Relaxed point defects in Ti3Si (P63/mmc)

Each is one defect in a periodic cell, named by the atoms that it adds and removes. Nearby atoms may have rearranged, and its site needn't be the most stable one. Unless it was free, the lattice is the bulk crystal's, which may come from another functional.

One interstitial He atom (HeSi4Ti12), relaxed in r2SCAN with the lattice free:
17
Lattice="3.0566 4.6031 0.0082 3.0572 -4.6033 -0.0079 -0.002 -0.0172 -8.9841" pbc="T T T"
He 5.417 -0.036 -8.979
Si 3.094 -1.606 -7.871
Ti 1.765 0.921 -7.836
Ti 4.41 0.968 -7.773
Ti 3.174 3.272 -7.758
Ti 3.121 -3.402 -5.606
Ti 1.765 -0.937 -5.618
Ti 4.464 -0.924 -5.624
Si 3.1 1.563 -5.579
Si 3.1 -1.609 -3.4
Ti 1.764 0.891 -3.36
Ti 4.463 0.878 -3.355
Ti 3.12 3.355 -3.372
Ti 3.174 -3.317 -1.22
Ti 4.411 -1.014 -1.207
Ti 1.767 -0.967 -1.142
Si 3.096 1.56 -1.108
